Relaxed point defects in Y2Ca3Te6 (C2/m)

Each is one defect in a periodic cell, named by the atoms that it adds and removes. Nearby atoms may have rearranged, and its site needn't be the most stable one. Unless it was free, the lattice is the bulk crystal's, which may come from another functional.

One Te vacancy (Ca15Te29Y10, charge +2), loosely relaxed in r2SCAN+rVV10:
54
Lattice="10.2375 0 -7.1747 8.9592 6.6491 7.188 8.9592 -6.6491 7.188" pbc="T T T"
Te 11.468 0.05 -5.482
Ca 12.806 -2.166 -3.576
Ca 8.966 -0.01 -3.584
Ca 12.855 1.992 -3.467
Te 10.212 2.328 -1.821
Te 10.237 -2.216 -1.714
Te 6.443 -0.001 -1.737
Te 14.163 -0.035 -1.677
Y 7.677 -2.235 -0.008
Y 7.703 2.176 0.007
Y 15.367 2.267 0.008
Y 15.408 -2.199 0.073
Te 5.144 -2.25 1.741
Te 8.928 -0.003 1.73
Te 5.048 2.228 1.673
Te 12.816 2.265 1.719
Te 16.656 4.43 1.719
Te 16.77 -4.317 1.798
Te 12.848 -2.25 1.778
Te 16.638 0.047 1.758
Te 20.51 2.245 1.776
Ca 14.073 -4.506 3.586
Ca 10.245 -2.187 3.597
Ca 6.416 -0.021 3.594
Ca 14.054 0.056 3.574
Ca 10.238 2.183 3.589
Ca 17.915 2.242 3.621
Ca 14.075 4.468 3.595
Ca 17.838 -2.073 3.678
Ca 21.852 0.196 3.765
Te 15.379 -2.251 5.416
Te 22.953 -2.284 5.36
Te 19.268 0.03 5.431
Te 7.647 2.241 5.43
Te 11.481 4.4 5.445
Te 11.45 -4.365 5.528
Te 7.697 -2.273 5.49
Te 11.53 -0.025 5.504
Te 15.327 2.249 5.455
Te 23.067 2.326 5.52
Y 8.787 -4.668 6.982
Y 12.98 -2.206 7.032
Y 20.471 -2.216 7.188
Y 12.798 2.254 7.175
Y 20.483 2.275 7.222
Y 8.961 4.36 7.182
Te 17.925 -2.271 8.898
Te 13.94 -0.043 8.931
Te 21.731 0.007 8.908
Te 17.942 2.246 8.926
Ca 15.314 -2.269 10.699
Ca 19.2 -0.025 10.745
Ca 15.358 2.19 10.739
Te 16.597 -0.116 12.541

One Te vacancy (Ca15Te29Y10, charge +1, atomic moments summing to 0.3 μB), loosely relaxed in r2SCAN+rVV10:
54
Lattice="10.2375 0 -7.1747 8.9592 6.6491 7.188 8.9592 -6.6491 7.188" pbc="T T T"
Te 11.478 0.005 -5.464
Ca 12.804 -2.169 -3.581
Ca 8.963 -0.003 -3.593
Ca 12.803 2.143 -3.607
Te 10.219 2.293 -1.787
Te 10.223 -2.236 -1.728
Te 6.443 -0.004 -1.74
Te 14.124 0.012 -1.73
Y 7.676 -2.234 -0.004
Y 15.376 -2.198 0.024
Y 7.692 2.201 -0.001
Y 15.361 2.248 -0.002
Te 5.146 -2.259 1.743
Te 8.927 -0.004 1.726
Te 5.119 2.227 1.707
Te 12.822 2.257 1.731
Te 16.658 4.412 1.727
Te 16.727 -4.338 1.766
Te 12.837 -2.252 1.759
Te 16.618 0.024 1.751
Te 20.507 2.25 1.767
Ca 14.081 -4.49 3.583
Ca 10.244 -2.188 3.594
Ca 17.861 -2.133 3.65
Ca 6.412 -0.013 3.592
Ca 14.057 0.026 3.595
Ca 10.241 2.172 3.592
Ca 17.914 2.215 3.608
Ca 14.077 4.468 3.593
Ca 21.805 0.095 3.676
Te 22.982 -2.271 5.396
Te 19.257 0.011 5.434
Te 7.654 2.249 5.437
Te 11.491 4.389 5.445
Te 11.487 -4.396 5.466
Te 7.692 -2.257 5.482
Te 15.325 -2.255 5.451
Te 11.529 -0.025 5.502
Te 15.328 2.25 5.452
Te 23.038 2.285 5.48
Y 8.924 -4.516 7.116
Y 12.844 -2.247 7.144
Y 20.477 -2.228 7.185
Y 12.798 2.236 7.184
Y 20.483 2.256 7.206
Y 8.962 4.39 7.182
Te 17.939 -2.27 8.913
Te 13.981 -0.029 8.93
Te 21.731 0.001 8.906
Te 17.942 2.246 8.923
Ca 15.346 -2.218 10.744
Ca 19.206 -0.017 10.759
Ca 15.366 2.185 10.764
Te 16.662 -0.029 12.613

One Ca vacancy (Ca14Te30Y10, charge -2), relaxed in r2SCAN+rVV10:
54
Lattice="10.2375 0 -7.1747 8.9592 6.6491 7.188 8.9592 -6.6491 7.188" pbc="T T T"
Te 11.443 0.004 -5.444
Ca 12.728 -2.132 -3.583
Ca 12.733 2.139 -3.585
Te 10.211 -2.266 -1.729
Te 6.473 0.004 -1.733
Te 14.128 0.002 -1.726
Te 10.216 2.271 -1.727
Y 7.701 -2.184 -0.059
Y 7.705 2.189 -0.06
Y 15.38 -2.252 0.029
Y 15.387 2.254 0.026
Y 19.173 -4.46 0.071
Y 19.173 4.465 0.072
Te 16.664 -4.387 1.742
Te 20.504 -2.249 1.748
Te 20.508 2.251 1.746
Te 16.666 4.386 1.741
Te 5.149 -2.264 1.753
Te 12.833 -2.27 1.771
Te 8.92 0.001 1.752
Te 16.605 0 1.757
Te 5.151 2.271 1.753
Te 12.836 2.274 1.769
Ca 14.144 -4.509 3.597
Ca 10.239 -2.181 3.597
Ca 17.916 -2.227 3.602
Ca 6.395 0.002 3.594
Ca 14.081 0.003 3.593
Ca 21.753 0.001 3.607
Ca 10.243 2.185 3.593
Ca 17.919 2.225 3.599
Ca 14.147 4.516 3.596
Te 11.487 -4.379 5.438
Te 7.663 -2.26 5.435
Te 23.001 -2.268 5.43
Te 19.234 0 5.444
Te 7.669 2.264 5.433
Te 22.998 2.275 5.428
Te 11.488 4.385 5.434
Te 15.327 -2.243 5.456
Te 11.565 0.001 5.459
Te 15.33 2.251 5.452
Y 12.796 -2.254 7.189
Y 20.454 -2.25 7.176
Y 12.801 2.259 7.187
Y 20.453 2.254 7.173
Te 17.932 -2.261 8.942
Te 14.03 0.001 8.919
Te 21.708 0.003 8.928
Te 17.932 2.264 8.942
Ca 15.36 -2.18 10.783
Ca 19.203 0.003 10.782
Ca 15.357 2.185 10.78
Te 16.677 0.004 12.625

One Ca vacancy (Ca14Te30Y10, charge -1, atomic moments summing to 0.6 μB), relaxed in r2SCAN+rVV10:
54
Lattice="10.2375 0 -7.1747 8.9592 6.6491 7.188 8.9592 -6.6491 7.188" pbc="T T T"
Te 11.413 0.001 -5.438
Ca 12.73 -2.153 -3.581
Ca 12.732 2.157 -3.577
Te 10.203 -2.258 -1.738
Te 6.499 0.005 -1.734
Te 14.117 -0.002 -1.724
Te 10.205 2.274 -1.739
Y 19.152 -4.433 0.045
Y 7.722 -2.212 -0.032
Y 15.373 -2.245 0.019
Y 7.725 2.222 -0.029
Y 15.378 2.258 0.017
Y 19.152 4.433 0.042
Te 20.498 -2.252 1.743
Te 5.144 -2.249 1.736
Te 16.602 0 1.744
Te 5.143 2.246 1.735
Te 20.502 2.248 1.738
Te 16.671 -4.39 1.752
Te 12.832 -2.264 1.766
Te 8.929 0.006 1.751
Te 12.836 2.268 1.768
Te 16.674 4.381 1.754
Ca 14.145 -4.491 3.594
Ca 10.243 -2.183 3.602
Ca 17.914 -2.204 3.601
Ca 6.393 0 3.586
Ca 14.085 0.003 3.6
Ca 21.749 0 3.6
Ca 10.248 2.189 3.603
Ca 17.92 2.206 3.6
Ca 14.145 4.497 3.589
Te 7.655 -2.253 5.429
Te 23.001 -2.265 5.432
Te 7.657 2.252 5.423
Te 23.002 2.267 5.433
Te 11.495 -4.396 5.454
Te 15.332 -2.242 5.462
Te 11.562 0.001 5.459
Te 19.235 0.002 5.456
Te 15.335 2.255 5.457
Te 11.497 4.407 5.455
Y 20.461 -2.253 7.185
Y 12.795 -2.244 7.19
Y 12.802 2.248 7.187
Y 20.462 2.248 7.182
Te 14.033 0.002 8.919
Te 21.721 0.008 8.925
Te 17.943 2.254 8.946
Te 17.944 -2.245 8.952
Ca 15.353 -2.184 10.772
Ca 19.206 0.005 10.79
Ca 15.353 2.186 10.774
Te 16.668 0 12.626

One Y vacancy (Ca15Te30Y9, charge -3), relaxed in r2SCAN+rVV10:
54
Lattice="10.2375 0 -7.1747 8.9592 6.6491 7.188 8.9592 -6.6491 7.188" pbc="T T T"
Te 11.502 -0.036 -5.422
Ca 8.969 0.062 -3.686
Ca 12.758 2.165 -3.663
Ca 12.778 -2.163 -3.603
Te 10.183 -2.264 -1.749
Te 6.475 0 -1.741
Te 14.096 0.002 -1.713
Te 10.219 2.252 -1.726
Y 15.46 -2.299 0.002
Y 7.675 -2.226 0.006
Y 15.367 2.207 -0.02
Y 7.679 2.25 -0.004
Te 5.156 -2.293 1.739
Te 12.794 -2.209 1.706
Te 8.915 -0.004 1.735
Te 5.175 2.247 1.748
Te 20.49 2.255 1.733
Te 16.6 -4.391 1.778
Te 20.528 -2.224 1.779
Te 16.59 0.008 1.755
Te 12.833 2.265 1.76
Te 16.65 4.366 1.756
Ca 17.954 -2.232 3.517
Ca 14.079 -4.4 3.6
Ca 6.396 -0.029 3.628
Ca 14.08 -0.031 3.597
Ca 21.759 -0.031 3.566
Ca 10.23 2.162 3.604
Ca 17.929 2.166 3.588
Ca 14.078 4.498 3.596
Ca 10.201 -2.235 3.683
Te 11.557 -4.392 5.421
Te 7.625 -2.222 5.416
Te 11.569 0.007 5.438
Te 15.326 2.27 5.433
Te 22.985 2.251 5.44
Te 11.506 4.367 5.435
Te 23.006 -2.289 5.454
Te 15.364 -2.204 5.493
Te 19.24 -0.002 5.463
Te 7.668 2.258 5.46
Y 12.696 -2.3 7.196
Y 20.483 -2.226 7.188
Y 12.792 2.206 7.211
Y 20.485 2.253 7.196
Y 8.959 4.557 7.184
Te 17.979 -2.268 8.943
Te 14.061 0.001 8.908
Te 21.686 0 8.932
Te 17.942 2.255 8.919
Ca 15.382 -2.167 10.793
Ca 19.192 0.063 10.877
Ca 15.401 2.164 10.854
Te 16.658 -0.039 12.608

One Y vacancy (Ca15Te30Y9, charge -2, atomic moments summing to 0.6 μB), relaxed in r2SCAN+rVV10:
54
Lattice="10.2375 0 -7.1747 8.9592 6.6491 7.188 8.9592 -6.6491 7.188" pbc="T T T"
Te 11.511 -0.031 -5.439
Ca 8.982 0.048 -3.683
Ca 12.761 2.169 -3.662
Ca 12.78 -2.168 -3.604
Te 10.191 -2.259 -1.748
Te 6.474 0.007 -1.748
Te 14.089 0.002 -1.713
Te 10.219 2.251 -1.732
Y 15.436 -2.279 0.001
Y 7.677 -2.229 0.001
Y 7.683 2.246 -0.001
Y 15.365 2.211 -0.013
Te 5.161 -2.286 1.745
Te 12.794 -2.22 1.725
Te 8.915 -0.007 1.743
Te 5.173 2.244 1.745
Te 20.491 2.252 1.732
Te 16.652 4.377 1.748
Te 16.613 -4.394 1.76
Te 20.515 -2.225 1.76
Te 16.591 0.008 1.754
Te 12.831 2.263 1.755
Ca 17.953 -2.223 3.524
Ca 14.08 -4.409 3.596
Ca 6.389 -0.022 3.628
Ca 14.077 -0.02 3.601
Ca 21.759 -0.029 3.57
Ca 10.234 2.168 3.604
Ca 17.927 2.173 3.588
Ca 14.082 4.491 3.595
Ca 10.197 -2.228 3.68
Te 11.544 -4.403 5.436
Te 7.63 -2.226 5.442
Te 11.561 0.004 5.446
Te 15.328 2.265 5.436
Te 22.988 2.252 5.443
Te 11.51 4.372 5.438
Te 23.009 -2.285 5.451
Te 15.353 -2.222 5.482
Te 19.236 -0.002 5.46
Te 7.667 2.25 5.458
Y 12.71 -2.277 7.207
Y 20.486 -2.227 7.187
Y 12.794 2.211 7.207
Y 20.478 2.248 7.194
Y 8.961 4.537 7.179
Te 17.975 -2.267 8.937
Te 14.064 0.004 8.909
Te 21.696 0.008 8.934
Te 17.942 2.254 8.923
Ca 15.384 -2.167 10.791
Ca 19.184 0.043 10.863
Ca 15.401 2.159 10.856
Te 16.663 -0.036 12.618

One interstitial Te atom (Ca15Te31Y10, charge -2), loosely relaxed in r2SCAN+rVV10:
56
Lattice="10.2375 0 -7.1747 8.9592 6.6491 7.188 8.9592 -6.6491 7.188" pbc="T T T"
Te 11.449 -0.01 -5.43
Ca 12.753 -2.182 -3.567
Ca 8.915 0 -3.585
Ca 12.805 2.181 -3.611
Te 10.203 2.227 -1.754
Te 10.164 -2.273 -1.739
Te 6.449 0.029 -1.711
Te 14.119 -0.013 -1.734
Y 15.329 -2.265 0.008
Y 7.641 -2.177 0.028
Y 15.365 2.221 -0.008
Y 7.682 2.608 0.041
Y 19.159 4.427 0.009
Te 16.68 -4.47 1.637
Te 12.772 -2.281 1.688
Te 20.565 -2.275 1.717
Te 8.909 0.026 1.731
Te 16.625 -0.026 1.704
Te 5.124 -2.226 1.787
Te 5.124 2.161 1.755
Te 12.923 2.189 1.786
Te 20.365 2.295 1.789
Te 16.621 4.391 1.758
Te 9.486 4.081 2.082
Ca 13.959 -4.718 3.402
Ca 17.951 -2.248 3.501
Ca 10.255 -2.171 3.603
Ca 6.424 0.018 3.593
Ca 14.122 -0.045 3.581
Ca 17.827 2.159 3.643
Ca 14.068 4.468 3.65
Ca 21.43 -0.032 3.76
Ca 10.369 1.923 3.786
Te 15.214 -2.596 4.884
Te 11.542 -4.36 5.447
Te 23.026 -2.27 5.427
Te 7.64 2.295 5.418
Te 7.657 -2.238 5.459
Te 15.273 2.266 5.509
Te 22.933 2.257 5.483
Te 11.489 4.381 5.514
Te 11.673 -0.096 5.55
Te 19.04 -0.059 5.584
Y 9.027 -4.406 7.154
Y 20.523 -2.366 7.18
Y 13.177 -2.106 7.25
Y 20.41 2.207 7.189
Y 12.726 2.259 7.285
Te 15.98 -1.132 7.711
Te 21.673 -0.107 8.828
Te 17.921 2.291 8.973
Te 13.539 0.262 9.306
Ca 15.418 -2.095 10.609
Ca 19.222 0.022 10.809
Ca 15.335 2.207 10.822
Te 16.681 0.012 12.615

One interstitial Te atom (Ca15Te31Y10, charge -1, atomic moments summing to 0.6 μB), loosely relaxed in r2SCAN+rVV10:
56
Lattice="10.2375 0 -7.1747 8.9592 6.6491 7.188 8.9592 -6.6491 7.188" pbc="T T T"
Te 11.461 -0.009 -5.42
Ca 12.762 -2.182 -3.552
Ca 8.922 -0.007 -3.578
Ca 12.803 2.174 -3.59
Te 10.185 2.235 -1.751
Te 10.17 -2.267 -1.723
Te 6.446 0.019 -1.693
Te 14.111 -0.01 -1.713
Y 15.333 -2.253 0.023
Y 7.656 -2.19 0.048
Y 15.355 2.226 0.004
Y 7.649 2.515 0.015
Y 19.168 4.421 0.028
Te 16.679 -4.459 1.666
Te 12.78 -2.3 1.721
Te 20.588 -2.269 1.72
Te 8.909 0.036 1.741
Te 16.609 -0.004 1.725
Te 5.133 -2.233 1.8
Te 5.13 2.181 1.764
Te 12.865 2.216 1.777
Te 20.418 2.267 1.794
Te 16.628 4.389 1.767
Te 9.344 4.159 2.066
Ca 13.952 -4.759 3.412
Ca 18.002 -2.223 3.478
Ca 10.243 -2.171 3.607
Ca 6.421 0.012 3.613
Ca 14.09 -0.003 3.569
Ca 17.853 2.17 3.639
Ca 14.064 4.465 3.645
Ca 21.523 -0.02 3.751
Ca 10.341 1.985 3.773
Te 15.227 -2.596 4.837
Te 23.018 -2.271 5.445
Te 7.633 2.293 5.435
Te 11.538 -4.364 5.454
Te 7.674 -2.217 5.493
Te 11.659 -0.072 5.544
Te 15.285 2.281 5.498
Te 22.948 2.26 5.502
Te 11.499 4.385 5.523
Te 19.093 -0.045 5.551
Y 9.014 -4.415 7.172
Y 20.484 -2.343 7.174
Y 13.08 -2.168 7.212
Y 20.411 2.214 7.199
Y 12.758 2.258 7.28
Te 15.911 -1.154 7.356
Te 21.655 -0.115 8.838
Te 17.909 2.253 8.982
Te 13.696 0.202 9.291
Ca 15.411 -2.128 10.644
Ca 19.228 0.018 10.844
Ca 15.348 2.235 10.873
Te 16.68 -0.001 12.637

One interstitial Ca atom (Ca16Te30Y10, charge +2), relaxed in r2SCAN+rVV10:
56
Lattice="10.2375 0 -7.1747 8.9592 6.6491 7.188 8.9592 -6.6491 7.188" pbc="T T T"
Te 11.482 0.003 -5.399
Ca 12.796 -2.163 -3.534
Ca 8.962 0 -3.546
Ca 12.8 2.168 -3.536
Te 10.198 -2.264 -1.685
Te 6.414 0 -1.692
Te 14.111 0.002 -1.669
Te 10.2 2.265 -1.688
Y 19.193 -4.427 0.066
Y 7.678 -2.162 0.054
Y 15.363 -2.218 0.053
Y 7.682 2.16 0.051
Y 15.368 2.222 0.051
Y 19.191 4.433 0.066
Te 16.647 -4.411 1.781
Te 5.158 -2.265 1.791
Te 12.809 -2.256 1.797
Te 20.512 -2.243 1.805
Te 8.946 0.001 1.796
Te 16.588 0.001 1.801
Te 20.512 2.245 1.805
Te 5.161 2.265 1.79
Te 12.811 2.253 1.794
Te 16.649 4.409 1.784
Ca 14.066 -4.501 3.595
Ca 17.929 -2.214 3.583
Ca 14.037 -0.001 3.595
Ca 17.931 2.214 3.584
Ca 14.067 4.498 3.596
Ca 10.253 -2.149 3.695
Ca 6.397 0.002 3.652
Ca 21.758 0.001 3.653
Ca 10.255 2.149 3.693
Te 11.51 -4.391 5.496
Te 15.329 -2.27 5.479
Te 7.672 -2.234 5.513
Te 23.003 -2.242 5.503
Te 11.585 0 5.534
Te 19.236 -0.001 5.486
Te 7.674 2.243 5.509
Te 23.001 2.247 5.502
Te 15.33 2.269 5.479
Te 11.509 4.397 5.494
Y 20.519 -2.275 7.232
Ca 16.638 -0.001 7.242
Y 12.755 2.273 7.247
Y 20.519 2.273 7.234
Y 12.754 -2.271 7.25
Te 21.69 -0.002 8.944
Te 17.945 -2.272 9.004
Te 14.044 0.004 8.995
Te 17.943 2.271 9.005
Ca 15.348 -2.211 10.898
Ca 19.241 0.003 10.884
Ca 15.347 2.219 10.9
Te 16.692 0.003 12.679

One interstitial Y atom (Ca15Te30Y11, charge +3), loosely relaxed in r2SCAN+rVV10:
56
Lattice="10.2375 0 -7.1747 8.9592 6.6491 7.188 8.9592 -6.6491 7.188" pbc="T T T"
Te 11.468 -0.037 -5.434
Ca 12.777 -2.202 -3.569
Ca 8.945 -0.04 -3.581
Ca 12.776 2.126 -3.566
Te 10.172 -2.311 -1.716
Te 6.384 -0.039 -1.726
Te 14.085 -0.039 -1.698
Te 10.169 2.233 -1.718
Y 19.168 -4.473 0.04
Y 15.341 -2.256 0.018
Y 7.657 -2.179 0.021
Y 7.657 2.1 0.021
Y 15.341 2.177 0.019
Y 19.169 4.396 0.038
Te 16.618 -4.455 1.749
Te 16.618 4.375 1.745
Te 5.144 -2.312 1.753
Te 12.775 -2.302 1.768
Te 20.489 -2.269 1.777
Te 8.928 -0.037 1.771
Te 16.554 -0.038 1.77
Te 5.148 2.236 1.76
Te 12.779 2.218 1.771
Te 20.494 2.19 1.773
Ca 17.908 -2.263 3.527
Ca 13.993 -0.041 3.54
Ca 17.912 2.187 3.524
Ca 14.039 -4.546 3.552
Ca 6.368 -0.041 3.624
Ca 21.734 -0.038 3.621
Ca 14.042 4.468 3.551
Ca 10.232 -2.183 3.681
Ca 10.231 2.107 3.681
Te 11.495 -4.433 5.464
Te 7.654 -2.276 5.485
Te 15.327 -2.267 5.469
Te 22.971 -2.268 5.471
Te 11.575 -0.038 5.51
Te 19.167 -0.039 5.471
Te 7.653 2.196 5.485
Te 15.329 2.187 5.465
Te 22.973 2.195 5.467
Te 11.497 4.357 5.462
Y 12.711 -2.323 7.223
Y 20.509 -2.326 7.202
Y 16.615 -0.04 7.21
Y 12.716 2.246 7.219
Y 20.515 2.245 7.197
Te 14.064 -0.04 8.946
Te 21.655 -0.038 8.909
Te 17.894 -2.27 8.955
Te 17.9 2.189 8.952
Ca 15.316 -2.264 10.898
Ca 19.231 -0.039 10.875
Ca 15.319 2.188 10.89
Te 16.67 -0.037 12.649

One interstitial Y atom (Ca15Te30Y11, charge +2, atomic moments summing to 0.5 μB), loosely relaxed in r2SCAN+rVV10:
56
Lattice="10.2375 0 -7.1747 8.9592 6.6491 7.188 8.9592 -6.6491 7.188" pbc="T T T"
Te 11.472 -0.038 -5.433
Ca 12.776 -2.211 -3.567
Ca 8.944 -0.036 -3.583
Ca 12.774 2.134 -3.566
Te 10.171 -2.313 -1.72
Te 6.386 -0.04 -1.723
Te 14.08 -0.04 -1.702
Te 10.173 2.231 -1.722
Y 19.188 -4.45 0.042
Y 15.321 -2.277 0.015
Y 7.654 -2.191 0.023
Y 7.658 2.112 0.02
Y 15.339 2.173 0.015
Y 19.17 4.398 0.04
Te 16.618 -4.46 1.744
Te 16.619 4.365 1.749
Te 5.139 -2.308 1.762
Te 12.774 -2.299 1.77
Te 20.492 -2.268 1.78
Te 8.926 -0.038 1.768
Te 16.557 -0.04 1.758
Te 5.144 2.237 1.763
Te 12.779 2.222 1.772
Te 20.49 2.19 1.771
Ca 17.908 -2.257 3.529
Ca 14.002 -0.052 3.539
Ca 17.912 2.174 3.529
Ca 14.04 -4.531 3.561
Ca 6.369 -0.043 3.625
Ca 21.734 -0.039 3.622
Ca 14.043 4.468 3.555
Ca 10.231 -2.198 3.671
Ca 10.228 2.105 3.675
Te 11.499 -4.432 5.462
Te 7.654 -2.268 5.489
Te 15.332 -2.278 5.457
Te 22.975 -2.269 5.475
Te 11.569 -0.036 5.501
Te 19.172 -0.045 5.46
Te 7.654 2.203 5.482
Te 15.328 2.188 5.46
Te 22.971 2.192 5.464
Te 11.493 4.352 5.458
Y 12.735 -2.301 7.223
Y 20.5 -2.315 7.2
Y 16.615 -0.04 7.209
Y 12.727 2.237 7.22
Y 20.492 2.223 7.197
Te 21.662 -0.04 8.917
Te 17.897 -2.268 8.959
Te 14.06 -0.032 8.959
Te 17.894 2.199 8.963
Ca 15.318 -2.252 10.893
Ca 19.226 -0.026 10.878
Ca 15.319 2.182 10.89
Te 16.67 -0.035 12.662

Te in place of one Ca atom (Ca14Te31Y10, charge -2), loosely relaxed in r2SCAN+rVV10:
55
Lattice="10.2375 0 -7.1747 8.9592 6.6491 7.188 8.9592 -6.6491 7.188" pbc="T T T"
Te 10.05 0.076 -4.72
Ca 12.695 -2.147 -3.561
Ca 12.669 2.128 -3.568
Te 14.053 0.001 -1.759
Te 10.191 -2.33 -1.674
Te 6.459 0.002 -1.724
Te 10.181 2.328 -1.647
Y 7.677 -2.199 -0.041
Y 15.305 -2.21 0.004
Y 7.666 2.207 -0.03
Y 15.315 2.209 0.001
Y 19.185 -4.558 0.185
Y 19.173 4.573 0.206
Te 2.229 -0.052 1.191
Te 16.51 -4.276 1.744
Te 16.521 4.271 1.737
Te 5.201 -2.335 1.807
Te 12.771 -2.251 1.779
Te 20.464 -2.279 1.784
Te 8.871 0.002 1.756
Te 16.548 -0.003 1.766
Te 5.186 2.332 1.813
Te 12.78 2.25 1.776
Te 20.467 2.278 1.781
Ca 14.083 -4.489 3.635
Ca 17.86 -2.204 3.633
Ca 10.176 -2.149 3.601
Ca 14.026 0.002 3.608
Ca 21.71 -0.001 3.637
Ca 10.178 2.157 3.597
Ca 17.864 2.198 3.624
Ca 14.092 4.49 3.629
Ca 6.399 0.004 3.653
Te 11.441 -4.297 5.396
Te 22.948 -2.28 5.442
Te 22.954 2.271 5.447
Te 11.45 4.303 5.387
Te 7.644 -2.288 5.501
Te 15.287 -2.231 5.488
Te 11.52 0.002 5.496
Te 19.196 -0.002 5.478
Te 15.299 2.238 5.483
Te 7.653 2.297 5.503
Y 12.77 -2.239 7.217
Y 20.431 -2.222 7.236
Y 12.778 2.24 7.209
Y 20.428 2.226 7.231
Te 17.895 -2.244 8.976
Te 13.994 0.003 8.967
Te 21.698 0.002 8.966
Te 17.901 2.251 8.973
Ca 19.186 0.001 10.812
Ca 15.351 -2.163 10.851
Ca 15.356 2.163 10.851
Te 16.671 -0.003 12.686

Te in place of one Ca atom (Ca14Te31Y10, charge -4), loosely relaxed in r2SCAN+rVV10:
55
Lattice="10.2375 0 -7.1747 8.9592 6.6491 7.188 8.9592 -6.6491 7.188" pbc="T T T"
Te 9.947 0.018 -4.414
Ca 12.533 -1.91 -3.721
Ca 12.539 1.925 -3.717
Te 14.052 0.008 -1.764
Te 6.413 0.001 -1.68
Te 10.157 -2.366 -1.622
Te 10.159 2.354 -1.608
Y 7.645 -2.212 -0.02
Y 15.307 -2.206 -0.027
Y 7.644 2.214 -0.017
Y 15.322 2.214 -0.029
Y 19.308 -4.744 0.353
Y 19.304 4.745 0.354
Te 2.511 -0.008 0.821
Te 16.513 -4.254 1.703
Te 16.525 4.258 1.707
Te 5.217 -2.376 1.837
Te 12.769 -2.256 1.778
Te 20.461 -2.266 1.786
Te 8.865 0.001 1.753
Te 16.533 0.001 1.77
Te 12.782 2.245 1.773
Te 20.469 2.27 1.781
Te 5.212 2.374 1.842
Ca 14.116 -4.491 3.626
Ca 17.857 -2.231 3.607
Ca 10.152 -2.131 3.603
Ca 14.021 -0.002 3.605
Ca 21.711 0.002 3.633
Ca 10.158 2.138 3.596
Ca 17.864 2.219 3.602
Ca 14.121 4.488 3.622
Ca 6.393 0.002 3.667
Te 11.462 4.246 5.345
Te 11.448 -4.236 5.356
Te 22.894 -2.349 5.377
Te 22.887 2.363 5.37
Te 7.653 -2.294 5.512
Te 15.286 -2.219 5.49
Te 11.528 0.001 5.499
Te 19.189 -0.008 5.468
Te 15.298 2.22 5.484
Te 7.664 2.3 5.512
Y 12.757 -2.256 7.233
Y 20.437 -2.223 7.232
Y 20.433 2.219 7.228
Y 12.765 2.257 7.223
Te 17.905 -2.229 8.992
Te 13.998 0.003 8.974
Te 21.699 -0.002 8.969
Te 17.911 2.238 8.996
Ca 15.365 -2.153 10.889
Ca 19.208 0.001 10.865
Ca 15.365 2.156 10.892
Te 16.674 0 12.714

Te in place of one Ca atom (Ca14Te31Y10, charge -1, atomic moments summing to 0.6 μB), loosely relaxed in r2SCAN+rVV10:
55
Lattice="10.2375 0 -7.1747 8.9592 6.6491 7.188 8.9592 -6.6491 7.188" pbc="T T T"
Te 9.746 0.12 -4.808
Ca 12.772 -2.246 -3.502
Ca 12.707 2.168 -3.523
Te 6.51 0.004 -1.758
Te 10.226 -2.283 -1.71
Te 14.076 -0.013 -1.736
Te 10.203 2.302 -1.663
Y 7.701 -2.186 -0.053
Y 15.324 -2.193 -0.001
Y 7.68 2.199 -0.029
Y 15.321 2.195 0.003
Y 19.145 -4.48 0.06
Y 19.132 4.546 0.138
Te 2.097 -0.071 1.404
Te 16.529 -4.309 1.776
Te 5.17 -2.275 1.768
Te 12.819 -2.274 1.787
Te 20.453 -2.296 1.777
Te 8.897 0.004 1.761
Te 16.573 -0.011 1.766
Te 5.156 2.298 1.785
Te 12.802 2.256 1.789
Te 20.464 2.28 1.773
Te 16.533 4.27 1.765
Ca 10.207 -2.157 3.6
Ca 6.4 0.025 3.625
Ca 14.051 0.004 3.623
Ca 21.712 -0.007 3.626
Ca 10.192 2.175 3.611
Ca 17.892 2.189 3.645
Ca 14.059 -4.512 3.678
Ca 17.883 -2.194 3.666
Ca 14.073 4.499 3.656
Te 11.437 -4.347 5.438
Te 11.439 4.355 5.431
Te 7.637 -2.269 5.471
Te 22.973 -2.265 5.465
Te 15.288 -2.246 5.491
Te 11.525 0.002 5.49
Te 19.212 -0.001 5.489
Te 23.014 2.217 5.495
Te 7.645 2.294 5.49
Te 15.305 2.25 5.49
Y 12.769 -2.231 7.22
Y 20.443 -2.234 7.238
Y 12.768 2.244 7.204
Y 20.443 2.232 7.22
Te 17.898 -2.255 8.966
Te 13.992 0.007 8.955
Te 21.698 0.002 8.966
Te 17.912 2.27 8.957
Ca 15.335 -2.175 10.817
Ca 19.172 -0.004 10.786
Ca 15.344 2.18 10.798
Te 16.652 0.003 12.643

Te in place of one Ca atom (Ca14Te31Y10, charge -3, atomic moments summing to 0.6 μB), loosely relaxed in r2SCAN+rVV10:
55
Lattice="10.2375 0 -7.1747 8.9592 6.6491 7.188 8.9592 -6.6491 7.188" pbc="T T T"
Te 10.062 0.024 -4.53
Ca 12.592 -2.012 -3.645
Ca 12.593 2.02 -3.645
Te 14.054 0.005 -1.76
Te 6.43 0.001 -1.69
Te 10.163 -2.351 -1.637
Te 10.164 2.344 -1.622
Y 7.653 -2.209 -0.022
Y 15.309 -2.211 -0.012
Y 7.652 2.212 -0.017
Y 15.322 2.217 -0.013
Y 19.25 -4.661 0.274
Y 19.24 4.659 0.275
Te 2.36 -0.022 0.946
Te 16.52 -4.27 1.716
Te 16.529 4.275 1.719
Te 5.201 -2.354 1.827
Te 12.774 -2.256 1.779
Te 20.463 -2.273 1.783
Te 8.867 0.001 1.755
Te 16.539 0 1.767
Te 12.784 2.249 1.775
Te 20.467 2.275 1.779
Te 5.196 2.354 1.829
Ca 14.109 -4.492 3.627
Ca 17.857 -2.218 3.617
Ca 10.162 -2.139 3.601
Ca 14.022 -0.001 3.608
Ca 21.71 0.002 3.635
Ca 10.168 2.148 3.597
Ca 17.862 2.21 3.612
Ca 14.112 4.49 3.624
Ca 6.398 0.002 3.666
Te 11.448 -4.26 5.363
Te 22.915 -2.322 5.403
Te 22.91 2.332 5.4
Te 11.459 4.275 5.362
Te 7.654 -2.298 5.514
Te 15.288 -2.227 5.49
Te 11.522 0.002 5.5
Te 19.192 -0.006 5.472
Te 15.298 2.228 5.485
Te 7.662 2.303 5.511
Y 12.765 -2.247 7.224
Y 20.434 -2.223 7.235
Y 12.774 2.249 7.218
Y 20.429 2.221 7.231
Te 17.9 -2.235 8.986
Te 13.996 0.002 8.971
Te 21.701 -0.001 8.966
Te 17.904 2.243 8.988
Ca 19.195 0.002 10.836
Ca 15.357 -2.159 10.872
Ca 15.357 2.162 10.875
Te 16.666 -0.001 12.7
